Relaxed structures: KBaAs

In KBaAs, every K atom was replaced by Na or Rb. Each began in the structure of KBaAs, and the atoms and the lattice relaxed within its symmetry.

KBaAs (P63/mmc), relaxed in PBEsol (VASP):
{"group": "P6_3/mmc", "cell": {"a": 5.639, "c": 7.015}, "sites": [["As", "2d", "1/3", "2/3", 0.75], ["Ba", "2c", "1/3", "2/3", 0.25], ["K", "2a", 0, 0, 0]]}

KBaAs (P63/mmc), relaxed in r2SCAN (VASP):
{"group": "P6_3/mmc", "cell": {"a": 5.699, "c": 7.131}, "sites": [["As", "2d", "1/3", "2/3", 0.75], ["Ba", "2c", "1/3", "2/3", 0.25], ["K", "2a", 0, 0, 0]]}

KBaAs (P63/mmc), relaxed in WC (GPAW):
{"group": "P6_3/mmc", "cell": {"a": 5.652, "c": 7.024}, "sites": [["As", "2d", "1/3", "2/3", 0.75], ["Ba", "2c", "1/3", "2/3", 0.25], ["K", "2a", 0, 0, 0]]}

KBaAs (P63/mmc), relaxed in optPBE-vdW (VASP):
{"group": "P6_3/mmc", "cell": {"a": 5.73, "c": 7.156}, "sites": [["As", "2d", "1/3", "2/3", 0.75], ["Ba", "2c", "1/3", "2/3", 0.25], ["K", "2a", 0, 0, 0]]}

NaBaAs (P63/mmc), unstable to distortion according to a learned potential, relaxed in PBEsol (VASP):
{"group": "P6_3/mmc", "cell": {"a": 5.521, "c": 6.806}, "sites": [["As", "2d", "1/3", "2/3", 0.75], ["Ba", "2c", "1/3", "2/3", 0.25], ["Na", "2a", 0, 0, 0]]}

NaBaAs (P63/mmc), unstable to distortion according to a learned potential, relaxed in r2SCAN (VASP):
{"group": "P6_3/mmc", "cell": {"a": 5.573, "c": 6.923}, "sites": [["As", "2d", "1/3", "2/3", 0.75], ["Ba", "2c", "1/3", "2/3", 0.25], ["Na", "2a", 0, 0, 0]]}

NaBaAs (P63/mmc), unstable to distortion according to a learned potential, relaxed in optPBE-vdW (VASP):
{"group": "P6_3/mmc", "cell": {"a": 5.608, "c": 6.926}, "sites": [["As", "2d", "1/3", "2/3", 0.75], ["Ba", "2c", "1/3", "2/3", 0.25], ["Na", "2a", 0, 0, 0]]}

RbBaAs (P63/mmc), unstable to distortion according to a learned potential, relaxed in PBEsol (VASP):
{"group": "P6_3/mmc", "cell": {"a": 5.709, "c": 7.097}, "sites": [["As", "2d", "1/3", "2/3", 0.75], ["Ba", "2c", "1/3", "2/3", 0.25], ["Rb", "2a", 0, 0, 0]]}

RbBaAs (P63/mmc), unstable to distortion according to a learned potential, relaxed in r2SCAN (VASP):
{"group": "P6_3/mmc", "cell": {"a": 5.78, "c": 7.222}, "sites": [["As", "2d", "1/3", "2/3", 0.75], ["Ba", "2c", "1/3", "2/3", 0.25], ["Rb", "2a", 0, 0, 0]]}

RbBaAs (P63/mmc), unstable to distortion according to a learned potential, relaxed in WC (GPAW):
{"group": "P6_3/mmc", "cell": {"a": 5.725, "c": 7.114}, "sites": [["As", "2d", "1/3", "2/3", 0.75], ["Ba", "2c", "1/3", "2/3", 0.25], ["Rb", "2a", 0, 0, 0]]}

RbBaAs (P63/mmc), unstable to distortion according to a learned potential, relaxed in optPBE-vdW (VASP):
{"group": "P6_3/mmc", "cell": {"a": 5.812, "c": 7.261}, "sites": [["As", "2d", "1/3", "2/3", 0.75], ["Ba", "2c", "1/3", "2/3", 0.25], ["Rb", "2a", 0, 0, 0]]}

RbBaAs (P63/mmc), held on the lattice of KBaAs, relaxed in HSE06 (VASP):
{"group": "P6_3/mmc", "cell": {"a": 5.704, "c": 7.134}, "sites": [["As", "2d", "1/3", "2/3", 0.75], ["Ba", "2c", "1/3", "2/3", 0.25], ["Rb", "2a", 0, 0, 0]]}

RbBaAs (P63/mmc), held on the lattice of KBaAs, relaxed in PBEsol (VASP):
{"group": "P6_3/mmc", "cell": {"a": 5.639, "c": 7.015}, "sites": [["As", "2d", "1/3", "2/3", 0.75], ["Ba", "2c", "1/3", "2/3", 0.25], ["Rb", "2a", 0, 0, 0]]}

RbBaAs (P63/mmc), held on the lattice of KBaAs, relaxed in r2SCAN (VASP):
{"group": "P6_3/mmc", "cell": {"a": 5.699, "c": 7.131}, "sites": [["As", "2d", "1/3", "2/3", 0.75], ["Ba", "2c", "1/3", "2/3", 0.25], ["Rb", "2a", 0, 0, 0]]}

RbBaAs (P63/mmc), held on the lattice of KBaAs, relaxed in optPBE-vdW (VASP):
{"group": "P6_3/mmc", "cell": {"a": 5.73, "c": 7.156}, "sites": [["As", "2d", "1/3", "2/3", 0.75], ["Ba", "2c", "1/3", "2/3", 0.25], ["Rb", "2a", 0, 0, 0]]}
